Relaxed structures from a DFT study of S substituting for Al at the Σ7 (321)[-111] symmetric tilt grain boundary in CsCl-type NiAl

They can include metastable forms and reference structures, such as a clean host or a free molecule. Learned potentials proposed many of the starting structures, and made any amorphous part.

A periodic cell (Al101Ni102S), relaxed in r2SCAN with the first 30 atoms held:
204
Lattice="8.267 -6.1864 0 6.6136 6.1864 0 0 0 26.4882" pbc="T T T"
Ni 4.889 -1.065 0.619
Ni 9.85 -1.065 0.619
Al 2.415 -1.02 0.623
Al 7.375 -1.02 0.623
Al 12.336 -1.02 0.623
Ni 6.543 5.121 0.619
Al 7.396 -4.945 1.087
Al 4.09 1.241 1.087
Al 9.05 1.241 1.087
Ni 1.607 1.285 1.193
Ni 6.567 1.285 1.193
Ni 11.527 1.285 1.193
Al 2.444 1.019 24.663
Al 7.404 1.019 24.663
Al 12.364 1.019 24.663
Ni 3.351 -1.249 24.97
Al 5.839 -1.201 24.968
Ni 8.311 -1.249 24.97
Al 10.8 -1.201 24.968
Ni 13.272 -1.249 24.97
Al 7.493 4.985 24.968
Ni 8.145 -5.233 25.117
Ni 4.839 0.953 25.117
Ni 9.799 0.953 25.117
Ni 6.596 -3.211 26.038
Al 9.125 -3.242 26.006
Al 5.818 2.944 26.006
Al 10.779 2.944 26.006
Ni 3.29 2.975 26.038
Ni 8.25 2.975 26.038
Ni 6.427 -2.778 2.065
Ni 11.391 -2.778 2.072
Al 3.992 -2.739 2.132
Al 8.955 -2.741 2.133
Al 5.648 3.446 2.138
Ni 8.086 3.408 2.063
Al 0.764 -0.497 2.796
Ni 3.259 -0.463 2.774
Al 5.724 -0.493 2.792
Ni 8.222 -0.461 2.767
Al 10.687 -0.498 2.792
Ni 13.183 -0.468 2.772
Ni 8.134 -4.505 3.52
Ni 4.834 1.681 3.527
Al 7.322 1.684 3.549
Ni 9.792 1.682 3.517
Al 12.282 1.677 3.547
Al 2.365 1.68 3.554
Ni 4.871 -2.281 4.348
Al 7.337 -2.27 4.302
Al 12.301 -2.277 4.325
Al 8.991 3.911 4.312
Ni 9.836 -2.28 4.351
Ni 6.529 3.902 4.361
Ni 1.566 -0.071 5.072
Al 4.044 -0.064 5.091
Ni 6.524 -0.059 5.066
Al 9.001 -0.064 5.072
Ni 11.48 -0.07 5.066
Al 13.958 -0.074 5.086
Al 8.996 -4.051 5.835
Ni 6.515 -4.036 5.833
Ni 8.167 2.143 5.841
Al 10.643 2.13 5.843
Ni 3.204 2.14 5.857
Al 5.682 2.136 5.865
Ni 3.243 -1.852 6.602
Al 5.714 -1.813 6.617
Ni 8.201 -1.837 6.578
Al 10.673 -1.83 6.641
Ni 4.879 4.339 6.636
Al 7.361 4.358 6.635
Al 2.36 0.366 7.345
Al 7.305 0.382 7.343
Al 12.272 0.375 7.321
Ni 8.142 -5.795 7.37
Ni 4.821 0.366 7.408
Ni 9.756 0.358 7.368
Al 7.352 -3.564 8.097
Ni 4.876 -3.534 8.144
Al 4.035 2.576 8.145
Al 8.988 2.593 8.124
Ni 9.812 -3.581 8.165
Ni 6.518 2.629 8.21
Ni 6.58 -1.395 8.919
Al 9.006 -1.381 8.927
Al 5.76 4.839 8.94
Ni 8.259 4.779 8.926
Al 4.082 -1.38 8.97
Ni 11.588 -1.394 8.974
Al 10.613 0.834 9.529
Ni 13.075 0.926 9.499
Al 8.953 -5.457 9.627
Ni 3.118 0.791 9.598
Al 5.651 0.773 9.638
Ni 8.079 0.81 9.591
Ni 8.177 -3.18 10.397
Al 10.601 -3.15 10.429
Ni 9.856 3.013 10.398
Ni 4.884 3.089 10.448
Al 5.714 -3.066 10.486
Al 7.376 3.167 10.518
S 11.885 -1.208 11.221
Al 2.591 -1.035 11.429
Al 7.481 -1.031 11.427
Al 7.368 -5.094 11.699
Ni 11.536 1.143 11.693
Ni 1.618 1.225 11.732
Al 4.09 1.212 11.737
Al 9.043 1.179 11.715
Ni 6.565 1.263 11.738
Ni 5.099 -0.96 11.943
Ni 6.922 5.233 12.014
Ni 9.967 -0.958 12.228
Al 4.124 -3.011 12.749
Ni 6.609 -3.032 12.778
Al 9.006 -3.029 12.779
Ni 11.567 -2.947 12.788
Ni 8.318 3.176 12.824
Al 5.764 3.271 12.808
Ni 8.325 -5.181 13.862
Al 2.547 1.004 13.873
Ni 5.047 1.033 13.877
Al 7.519 0.991 13.869
Ni 10.002 1.045 13.889
Al 12.472 0.974 13.888
Al 5.854 -1.282 14.349
Ni 3.373 -1.313 14.417
Ni 8.343 -1.308 14.428
Al 7.505 4.903 14.397
Al 10.819 -1.284 14.489
Ni 13.304 -1.32 14.567
Ni 6.81 -3.437 15.32
Ni 3.505 2.744 15.334
Ni 8.466 2.738 15.339
Al 9.237 -3.476 15.406
Al 5.941 2.704 15.416
Al 10.901 2.725 15.388
Ni 6.685 0.439 16.03
Ni 1.726 0.456 16.038
Al 4.213 0.469 16.049
Al 9.172 0.472 16.069
Ni 11.645 0.466 16.069
Al 14.138 0.487 16.074
Al 2.609 -1.696 16.803
Ni 5.101 -1.697 16.785
Al 7.566 -1.7 16.806
Ni 10.049 -1.71 16.832
Ni 6.751 4.486 16.8
Al 12.52 -1.702 16.854
Al 5.899 -3.909 17.583
Ni 8.362 -3.909 17.633
Al 2.59 2.261 17.589
Ni 5.052 2.264 17.635
Al 7.551 2.261 17.584
Ni 10.02 2.272 17.618
Ni 3.404 0.06 18.327
Al 5.883 0.058 18.345
Ni 8.356 0.057 18.335
Ni 13.321 0.074 18.346
Al 0.924 0.063 18.351
Al 10.84 0.063 18.364
Al 4.232 -2.131 19.115
Ni 6.709 -2.141 19.117
Al 9.19 -2.132 19.135
Ni 11.668 -2.147 19.133
Ni 8.36 4.044 19.104
Al 5.887 4.056 19.123
Al 7.515 -4.349 19.901
Ni 9.984 -4.338 19.877
Al 4.206 1.829 19.9
Ni 6.677 1.847 19.868
Al 9.168 1.835 19.891
Ni 11.64 1.855 19.869
Al 2.599 -0.372 20.599
Al 7.558 -0.368 20.605
Al 12.519 -0.367 20.608
Ni 5.094 -0.36 20.65
Ni 10.052 -0.356 20.661
Ni 6.747 5.833 20.655
Al 5.874 -2.574 21.402
Al 10.833 -2.576 21.41
Ni 5.047 3.574 21.441
Al 7.528 3.613 21.396
Ni 10.009 3.574 21.442
Ni 8.354 -2.611 21.453
Ni 6.618 -4.771 22.171
Al 9.136 -4.804 22.231
Ni 3.308 1.411 22.173
Al 5.829 1.383 22.225
Ni 8.27 1.416 22.166
Al 10.79 1.385 22.226
Ni 1.841 -0.795 22.845
Ni 6.799 -0.791 22.847
Ni 11.761 -0.79 22.849
Al 4.262 -0.741 22.878
Al 9.221 -0.736 22.884
Al 5.915 5.446 22.88
Al 7.481 -3.132 23.736
Ni 4.998 -3.034 23.664
Ni 9.956 -3.034 23.667
Al 4.176 3.054 23.734
Al 9.136 3.054 23.733
Ni 6.651 3.154 23.659

A periodic cell (Al101Ni102S), relaxed in r2SCAN with the first 30 atoms held:
204
Lattice="8.267 -6.1864 0 6.6136 6.1864 0 0 0 26.4882" pbc="T T T"
Ni 4.889 -1.065 0.619
Ni 9.85 -1.065 0.619
Al 2.415 -1.02 0.623
Al 7.375 -1.02 0.623
Al 12.336 -1.02 0.623
Ni 6.543 5.121 0.619
Al 7.396 -4.945 1.087
Al 4.09 1.241 1.087
Al 9.05 1.241 1.087
Ni 1.607 1.285 1.193
Ni 6.567 1.285 1.193
Ni 11.527 1.285 1.193
Al 2.444 1.019 24.663
Al 7.404 1.019 24.663
Al 12.364 1.019 24.663
Ni 3.351 -1.249 24.97
Al 5.839 -1.201 24.968
Ni 8.311 -1.249 24.97
Al 10.8 -1.201 24.968
Ni 13.272 -1.249 24.97
Al 7.493 4.985 24.968
Ni 8.145 -5.233 25.117
Ni 4.839 0.953 25.117
Ni 9.799 0.953 25.117
Ni 6.596 -3.211 26.038
Al 9.125 -3.242 26.006
Al 5.818 2.944 26.006
Al 10.779 2.944 26.006
Ni 3.29 2.975 26.038
Ni 8.25 2.975 26.038
Ni 6.432 -2.784 2.063
Ni 11.39 -2.782 2.063
Al 3.996 -2.746 2.137
Al 8.955 -2.745 2.128
Al 5.651 3.441 2.134
Ni 8.086 3.405 2.074
Al 0.77 -0.505 2.794
Ni 3.265 -0.475 2.776
Al 5.729 -0.505 2.794
Ni 8.225 -0.47 2.773
Al 10.689 -0.5 2.792
Ni 13.185 -0.466 2.765
Ni 8.146 -4.513 3.516
Al 2.372 1.67 3.546
Ni 4.836 1.668 3.518
Ni 9.801 1.674 3.531
Al 7.333 1.669 3.554
Al 12.291 1.673 3.551
Al 7.346 -2.289 4.309
Ni 9.837 -2.292 4.34
Al 12.303 -2.288 4.301
Al 9.004 3.898 4.326
Ni 4.889 -2.3 4.355
Ni 6.535 3.889 4.356
Ni 1.578 -0.078 5.064
Al 4.055 -0.09 5.092
Ni 6.538 -0.094 5.069
Al 9.016 -0.081 5.087
Ni 11.495 -0.078 5.065
Al 13.97 -0.083 5.066
Ni 6.533 -4.055 5.846
Al 9.011 -4.064 5.838
Ni 3.222 2.12 5.84
Al 5.695 2.099 5.832
Ni 8.185 2.12 5.857
Al 10.662 2.12 5.865
Ni 3.242 -1.856 6.631
Al 5.718 -1.854 6.64
Ni 8.208 -1.873 6.599
Al 10.68 -1.851 6.599
Ni 4.901 4.31 6.577
Al 7.382 4.34 6.627
Ni 8.144 -5.812 7.329
Al 7.341 0.336 7.341
Al 2.375 0.356 7.342
Al 12.299 0.362 7.336
Ni 4.847 0.34 7.406
Ni 9.813 0.336 7.396
Al 7.365 -3.61 8.147
Al 4.06 2.555 8.132
Ni 6.525 2.552 8.113
Al 9.026 2.56 8.138
Ni 4.898 -3.585 8.206
Ni 9.858 -3.572 8.167
Ni 11.55 -1.439 8.847
Ni 6.615 -1.425 8.931
Al 5.734 4.776 8.851
Al 4.092 -1.388 8.98
Al 9.057 -1.408 8.961
Ni 8.251 4.774 8.953
Al 8.967 -5.388 9.544
Al 5.672 0.729 9.649
Ni 8.108 0.737 9.592
Al 10.622 0.742 9.636
Ni 3.127 0.809 9.593
Ni 13.063 0.78 9.603
Al 7.42 2.977 10.348
Ni 8.246 -3.141 10.449
Ni 4.932 3.022 10.39
Ni 9.899 3.028 10.423
Al 5.754 -3.054 10.518
Al 10.718 -3.07 10.514
Ni 6.656 5.176 11.062
Al 12.32 -0.962 11.191
Al 2.512 -1.025 11.414
Al 7.47 -1.002 11.456
Ni 1.553 1.179 11.699
Al 4.065 1.19 11.735
Al 7.406 -5.019 11.755
Al 9.018 1.238 11.757
Ni 6.528 1.26 11.771
Ni 11.534 1.26 11.753
Ni 5.055 -0.984 11.936
Ni 10.04 -0.934 11.988
Ni 8.01 3.3 12.727
S 5.791 4.085 12.726
Al 3.977 -2.966 12.797
Ni 6.662 -2.984 12.824
Al 9.146 -2.971 12.778
Ni 3.664 3.316 12.814
Ni 8.34 -5.024 13.936
Ni 5.005 0.942 13.878
Al 7.505 0.979 13.871
Ni 10.012 0.992 13.886
Al 2.544 1.084 13.861
Al 12.467 1.053 13.904
Ni 3.331 -1.267 14.428
Al 5.823 -1.285 14.359
Ni 8.33 -1.305 14.428
Al 10.817 -1.275 14.391
Al 7.517 5.028 14.465
Ni 13.31 -1.186 14.605
Al 5.901 2.73 15.275
Ni 8.427 2.8 15.253
Ni 6.773 -3.382 15.377
Al 9.224 -3.401 15.437
Al 10.867 2.732 15.397
Ni 3.483 2.771 15.361
Ni 6.652 0.469 16.023
Ni 1.725 0.53 16.059
Al 4.192 0.499 16.057
Al 9.153 0.513 16.052
Ni 11.631 0.466 16.059
Al 14.125 0.545 16.111
Al 2.579 -1.67 16.799
Ni 5.077 -1.682 16.791
Al 7.549 -1.653 16.826
Ni 10.041 -1.653 16.825
Ni 6.717 4.49 16.772
Al 12.504 -1.676 16.858
Al 7.528 2.293 17.54
Al 5.867 -3.889 17.601
Al 2.579 2.305 17.605
Ni 5.051 2.295 17.6
Ni 9.984 2.307 17.615
Ni 8.341 -3.869 17.65
Al 0.904 0.083 18.348
Ni 3.385 0.081 18.323
Al 5.865 0.085 18.342
Ni 8.34 0.1 18.324
Al 10.822 0.1 18.365
Ni 13.299 0.098 18.361
Al 4.214 -2.11 19.117
Ni 6.695 -2.116 19.126
Al 9.179 -2.095 19.135
Ni 11.655 -2.113 19.138
Al 5.872 4.077 19.115
Ni 8.34 4.062 19.093
Ni 6.669 1.873 19.849
Al 7.501 -4.326 19.91
Ni 9.97 -4.31 19.872
Al 4.198 1.854 19.885
Al 9.155 1.859 19.889
Ni 11.626 1.879 19.889
Al 2.585 -0.354 20.595
Ni 5.08 -0.339 20.647
Al 7.547 -0.343 20.602
Al 12.507 -0.346 20.616
Ni 6.733 5.847 20.65
Ni 10.043 -0.331 20.666
Al 5.866 -2.553 21.409
Al 10.825 -2.557 21.41
Ni 5.04 3.589 21.438
Al 7.52 3.628 21.391
Ni 10.002 3.59 21.445
Ni 8.347 -2.59 21.454
Ni 6.61 -4.757 22.178
Al 9.131 -4.792 22.226
Ni 3.304 1.427 22.16
Al 5.826 1.398 22.214
Ni 8.266 1.431 22.165
Al 10.784 1.399 22.231
Ni 1.837 -0.785 22.844
Ni 6.796 -0.774 22.849
Ni 11.758 -0.778 22.855
Al 4.257 -0.723 22.881
Al 9.218 -0.723 22.887
Al 5.914 5.457 22.881
Al 7.479 -3.126 23.738
Ni 4.994 -3.027 23.666
Ni 9.954 -3.029 23.666
Al 4.173 3.058 23.732
Al 9.131 3.062 23.734
Ni 6.648 3.158 23.658

A periodic cell (Al101Ni102S), relaxed in r2SCAN with the first 30 atoms held:
204
Lattice="8.267 -6.1864 0 6.6136 6.1864 0 0 0 26.4882" pbc="T T T"
Ni 4.889 -1.065 0.619
Ni 9.85 -1.065 0.619
Al 2.415 -1.02 0.623
Al 7.375 -1.02 0.623
Al 12.336 -1.02 0.623
Ni 6.543 5.121 0.619
Al 7.396 -4.945 1.087
Al 4.09 1.241 1.087
Al 9.05 1.241 1.087
Ni 1.607 1.285 1.193
Ni 6.567 1.285 1.193
Ni 11.527 1.285 1.193
Al 2.444 1.019 24.663
Al 7.404 1.019 24.663
Al 12.364 1.019 24.663
Ni 3.351 -1.249 24.97
Al 5.839 -1.201 24.968
Ni 8.311 -1.249 24.97
Al 10.8 -1.201 24.968
Ni 13.272 -1.249 24.97
Al 7.493 4.985 24.968
Ni 8.145 -5.233 25.117
Ni 4.839 0.953 25.117
Ni 9.799 0.953 25.117
Ni 6.596 -3.211 26.038
Al 9.125 -3.242 26.006
Al 5.818 2.944 26.006
Al 10.779 2.944 26.006
Ni 3.29 2.975 26.038
Ni 8.25 2.975 26.038
Ni 6.432 -2.78 2.076
Ni 11.39 -2.784 2.063
Al 3.997 -2.744 2.137
Al 8.954 -2.746 2.137
Al 5.646 3.442 2.13
Ni 8.082 3.406 2.067
Al 0.768 -0.499 2.796
Ni 3.262 -0.467 2.768
Al 5.728 -0.505 2.796
Ni 8.224 -0.476 2.775
Al 10.687 -0.504 2.794
Ni 13.183 -0.469 2.777
Ni 8.144 -4.512 3.532
Ni 4.836 1.673 3.516
Ni 9.793 1.669 3.519
Al 2.367 1.673 3.553
Al 7.329 1.669 3.551
Al 12.289 1.671 3.558
Al 7.346 -2.288 4.329
Al 12.302 -2.291 4.312
Ni 6.528 3.893 4.342
Al 8.994 3.899 4.309
Ni 4.878 -2.294 4.363
Ni 9.844 -2.299 4.354
Ni 1.573 -0.075 5.075
Al 4.045 -0.08 5.073
Ni 6.53 -0.082 5.073
Al 9.005 -0.089 5.089
Ni 11.492 -0.094 5.068
Al 13.97 -0.08 5.09
Al 5.694 2.121 5.838
Ni 8.174 2.122 5.849
Al 10.648 2.106 5.839
Ni 6.523 -4.061 5.865
Al 8.998 -4.066 5.869
Ni 3.213 2.13 5.853
Ni 3.239 -1.861 6.591
Ni 8.192 -1.856 6.637
Al 10.67 -1.853 6.638
Al 5.718 -1.846 6.641
Ni 4.895 4.313 6.603
Al 7.364 4.338 6.606
Al 12.288 0.337 7.341
Ni 4.829 0.373 7.343
Ni 8.142 -5.851 7.4
Ni 9.793 0.337 7.39
Al 2.376 0.374 7.366
Al 7.321 0.354 7.352
Ni 4.861 -3.629 8.136
Al 7.355 -3.623 8.15
Al 4.044 2.575 8.148
Al 9.008 2.558 8.131
Ni 9.837 -3.571 8.203
Ni 6.527 2.606 8.161
Al 4.074 -1.397 8.879
Ni 11.553 -1.425 8.932
Ni 8.237 4.753 8.851
Ni 6.587 -1.407 8.978
Al 9.045 -1.382 8.992
Al 5.729 4.764 8.979
Al 8.976 -5.454 9.613
Al 10.614 0.739 9.625
Ni 13.045 0.741 9.591
Ni 3.164 0.807 9.643
Al 5.628 0.805 9.584
Ni 8.076 0.812 9.594
Al 5.771 -3.182 10.408
Ni 8.238 -3.145 10.415
Ni 4.901 2.982 10.45
Ni 9.887 3.042 10.411
Al 10.733 -3.107 10.502
Al 7.386 3.117 10.474
Ni 5.048 -1.016 11.074
Al 2.437 -0.976 11.224
Al 7.486 -1.024 11.443
Al 12.452 -1.03 11.415
Al 7.392 -4.98 11.721
Ni 6.527 1.233 11.704
Al 9.022 1.208 11.719
Ni 11.528 1.227 11.732
Ni 1.551 1.257 11.705
Ni 10.048 -0.955 11.796
Ni 6.758 5.253 11.904
Al 4.147 -2.935 12.724
Al 9.089 -2.94 12.746
Al 5.8 3.285 12.739
Ni 6.627 -2.96 12.793
Ni 11.646 -2.992 12.768
Ni 8.337 3.247 12.778
S 4.164 -0.338 12.896
Al 2.533 1.119 13.822
Ni 8.354 -5.127 13.867
Al 12.473 1.012 13.864
Al 7.499 1.067 13.861
Ni 9.986 1.054 13.851
Ni 5.059 1.339 13.86
Al 10.792 -1.252 14.288
Ni 8.293 -1.264 14.361
Ni 13.263 -1.271 14.45
Al 7.478 4.948 14.353
Al 5.871 -1.266 14.476
Ni 3.305 -1.448 14.584
Ni 6.793 -3.424 15.313
Ni 3.462 2.795 15.33
Al 9.211 -3.423 15.384
Al 10.882 2.701 15.402
Al 5.934 2.81 15.425
Ni 8.432 2.768 15.352
Ni 1.725 0.48 15.997
Ni 6.658 0.518 16.021
Al 9.15 0.494 16.034
Ni 11.617 0.462 16.013
Al 14.122 0.507 16.047
Al 4.196 0.539 16.07
Ni 5.063 -1.664 16.783
Al 7.546 -1.657 16.797
Ni 10.049 -1.671 16.764
Al 12.507 -1.661 16.817
Ni 6.729 4.541 16.814
Al 2.572 -1.675 16.866
Al 5.879 -3.894 17.57
Ni 8.344 -3.875 17.609
Al 2.569 2.301 17.575
Ni 5.037 2.316 17.639
Al 7.532 2.296 17.594
Ni 9.997 2.279 17.635
Al 0.913 0.102 18.343
Ni 3.383 0.101 18.342
Al 5.871 0.093 18.341
Ni 8.358 0.085 18.319
Al 10.833 0.077 18.339
Ni 13.311 0.093 18.323
Al 4.223 -2.108 19.117
Ni 6.695 -2.114 19.098
Al 9.184 -2.107 19.106
Ni 11.665 -2.124 19.126
Al 5.877 4.087 19.128
Ni 8.349 4.068 19.135
Al 7.508 -4.326 19.884
Ni 9.98 -4.311 19.864
Al 9.158 1.85 19.896
Al 4.2 1.855 19.899
Ni 6.667 1.876 19.874
Ni 11.631 1.866 19.861
Al 7.551 -0.352 20.593
Al 2.592 -0.347 20.606
Ni 10.046 -0.345 20.648
Al 12.513 -0.347 20.599
Ni 5.088 -0.339 20.653
Ni 6.741 5.853 20.654
Al 5.87 -2.558 21.392
Ni 8.352 -2.594 21.439
Al 10.827 -2.559 21.403
Ni 5.04 3.594 21.449
Al 7.52 3.631 21.409
Ni 10.003 3.591 21.44
Ni 6.612 -4.755 22.159
Al 9.134 -4.786 22.22
Ni 3.307 1.428 22.169
Al 5.826 1.395 22.225
Ni 8.263 1.428 22.163
Al 10.786 1.395 22.22
Ni 6.798 -0.783 22.844
Ni 11.757 -0.78 22.845
Ni 1.838 -0.775 22.851
Al 4.26 -0.728 22.881
Al 9.218 -0.726 22.88
Al 5.913 5.465 22.883
Al 7.48 -3.126 23.731
Ni 4.995 -3.028 23.657
Ni 9.955 -3.028 23.663
Al 4.172 3.059 23.736
Al 9.134 3.059 23.732
Ni 6.647 3.158 23.664

A periodic cell (Al101Ni102S), relaxed in r2SCAN with the first 30 atoms held:
204
Lattice="8.267 -6.1864 0 6.6136 6.1864 0 0 0 26.4882" pbc="T T T"
Ni 4.889 -1.065 0.619
Ni 9.85 -1.065 0.619
Al 2.415 -1.02 0.623
Al 7.375 -1.02 0.623
Al 12.336 -1.02 0.623
Ni 6.543 5.121 0.619
Al 7.396 -4.945 1.087
Al 4.09 1.241 1.087
Al 9.05 1.241 1.087
Ni 1.607 1.285 1.193
Ni 6.567 1.285 1.193
Ni 11.527 1.285 1.193
Al 2.444 1.019 24.663
Al 7.404 1.019 24.663
Al 12.364 1.019 24.663
Ni 3.351 -1.249 24.97
Al 5.839 -1.201 24.968
Ni 8.311 -1.249 24.97
Al 10.8 -1.201 24.968
Ni 13.272 -1.249 24.97
Al 7.493 4.985 24.968
Ni 8.145 -5.233 25.117
Ni 4.839 0.953 25.117
Ni 9.799 0.953 25.117
Ni 6.596 -3.211 26.038
Al 9.125 -3.242 26.006
Al 5.818 2.944 26.006
Al 10.779 2.944 26.006
Ni 3.29 2.975 26.038
Ni 8.25 2.975 26.038
Ni 6.432 -2.779 2.068
Ni 11.391 -2.779 2.067
Al 3.995 -2.741 2.138
Al 8.955 -2.741 2.134
Al 5.649 3.445 2.135
Ni 8.086 3.408 2.071
Al 0.768 -0.498 2.796
Ni 3.264 -0.465 2.776
Al 5.728 -0.498 2.797
Ni 8.224 -0.465 2.773
Al 10.688 -0.496 2.794
Ni 13.185 -0.462 2.772
Ni 8.144 -4.506 3.524
Ni 4.837 1.678 3.525
Ni 9.797 1.68 3.529
Al 2.369 1.679 3.55
Al 7.329 1.678 3.555
Al 12.289 1.681 3.554
Al 7.342 -2.278 4.315
Al 12.302 -2.278 4.309
Al 8.997 3.908 4.319
Ni 4.878 -2.283 4.361
Ni 9.834 -2.285 4.352
Ni 6.53 3.9 4.357
Ni 1.575 -0.067 5.068
Al 4.054 -0.071 5.095
Ni 6.535 -0.073 5.075
Al 9.011 -0.071 5.087
Ni 11.492 -0.07 5.067
Al 13.971 -0.07 5.085
Ni 3.218 2.138 5.843
Al 9.002 -4.056 5.853
Ni 6.527 -4.045 5.853
Al 5.695 2.123 5.855
Ni 8.178 2.135 5.855
Al 10.658 2.13 5.859
Ni 3.243 -1.849 6.613
Al 5.717 -1.833 6.638
Ni 8.204 -1.849 6.606
Al 10.675 -1.835 6.62
Ni 4.894 4.33 6.595
Al 7.37 4.353 6.624
Al 2.374 0.38 7.342
Al 12.291 0.375 7.335
Ni 8.146 -5.814 7.386
Ni 4.848 0.365 7.413
Al 7.332 0.371 7.352
Ni 9.803 0.358 7.388
Al 7.358 -3.595 8.146
Al 4.048 2.577 8.131
Al 9.015 2.581 8.132
Ni 4.882 -3.57 8.198
Ni 9.835 -3.56 8.179
Ni 6.525 2.605 8.176
Ni 6.612 -1.394 8.922
Ni 11.569 -1.41 8.887
Al 5.734 4.806 8.915
Ni 8.264 4.796 8.895
Al 4.09 -1.368 8.963
Al 9.043 -1.37 8.963
Al 8.963 -5.425 9.617
Ni 3.126 0.831 9.597
Ni 8.085 0.815 9.602
Al 10.612 0.758 9.627
Ni 13.043 0.815 9.584
Al 5.671 0.74 9.676
Ni 8.219 -3.131 10.428
Ni 4.874 3.014 10.411
Ni 9.879 3.046 10.405
Al 7.426 3.148 10.42
Al 5.739 -3.013 10.501
Al 10.669 -3.035 10.483
Al 12.345 -0.942 11.268
Al 2.515 -1.011 11.386
Al 7.462 -0.956 11.424
Al 7.381 -4.973 11.723
Ni 1.592 1.243 11.729
Al 9.028 1.247 11.733
Ni 11.529 1.286 11.729
Al 4.038 1.163 11.751
Ni 6.504 1.429 11.812
Ni 5.101 -0.927 11.98
Ni 10.02 -0.907 11.977
Ni 6.781 5.284 12.064
S 5.684 3.511 12.468
Ni 6.644 -2.964 12.803
Al 4.079 -2.934 12.778
Al 9.089 -2.941 12.773
Ni 11.67 -2.921 12.77
Ni 8.279 3.255 12.799
Ni 8.339 -5.112 13.879
Ni 5.01 0.888 13.902
Al 7.519 0.946 13.871
Al 2.549 1.039 13.884
Ni 9.999 1.035 13.87
Al 12.468 1.007 13.869
Al 5.843 -1.311 14.394
Al 10.809 -1.265 14.372
Al 7.54 4.974 14.436
Ni 3.362 -1.297 14.477
Ni 8.328 -1.315 14.458
Ni 13.315 -1.303 14.473
Ni 6.785 -3.443 15.349
Al 5.909 2.696 15.288
Ni 3.487 2.756 15.339
Ni 8.421 2.762 15.302
Al 9.221 -3.451 15.408
Al 10.867 2.721 15.398
Ni 6.666 0.449 16.033
Ni 11.624 0.47 16.037
Ni 1.719 0.486 16.056
Al 4.196 0.485 16.074
Al 9.159 0.491 16.052
Al 14.119 0.483 16.057
Ni 6.719 4.467 16.747
Al 2.583 -1.691 16.814
Ni 5.081 -1.699 16.798
Al 7.551 -1.692 16.817
Ni 10.049 -1.68 16.789
Al 12.513 -1.686 16.8
Al 5.873 -3.913 17.586
Ni 8.343 -3.912 17.628
Al 2.577 2.284 17.586
Ni 5.048 2.287 17.599
Al 7.524 2.271 17.56
Ni 9.981 2.287 17.619
Al 0.9 0.057 18.341
Ni 3.379 0.069 18.331
Al 5.866 0.071 18.345
Ni 8.343 0.07 18.321
Al 10.825 0.076 18.347
Ni 13.3 0.068 18.326
Al 4.216 -2.126 19.119
Ni 6.694 -2.136 19.113
Al 9.18 -2.122 19.116
Ni 11.657 -2.131 19.108
Ni 8.344 4.042 19.105
Al 5.873 4.06 19.103
Al 7.501 -4.348 19.894
Ni 9.971 -4.331 19.862
Al 4.198 1.842 19.882
Al 9.154 1.839 19.89
Ni 6.668 1.859 19.859
Ni 11.625 1.859 19.875
Al 2.585 -0.367 20.598
Al 7.548 -0.362 20.597
Al 12.507 -0.362 20.599
Ni 5.08 -0.349 20.648
Ni 6.733 5.828 20.644
Ni 10.043 -0.351 20.651
Al 5.867 -2.568 21.4
Ni 8.348 -2.607 21.44
Al 10.827 -2.57 21.395
Ni 5.04 3.58 21.434
Al 7.521 3.615 21.396
Ni 10.003 3.577 21.446
Ni 6.611 -4.769 22.17
Al 9.132 -4.802 22.22
Ni 3.305 1.419 22.16
Al 5.825 1.388 22.218
Ni 8.265 1.417 22.167
Al 10.785 1.385 22.224
Ni 1.836 -0.792 22.844
Ni 6.796 -0.788 22.846
Ni 11.758 -0.791 22.846
Al 4.258 -0.734 22.878
Al 9.218 -0.738 22.878
Al 5.912 5.448 22.877
Al 7.481 -3.13 23.732
Ni 4.995 -3.032 23.663
Ni 9.956 -3.033 23.66
Al 4.173 3.056 23.73
Al 9.133 3.055 23.734
Ni 6.648 3.154 23.66
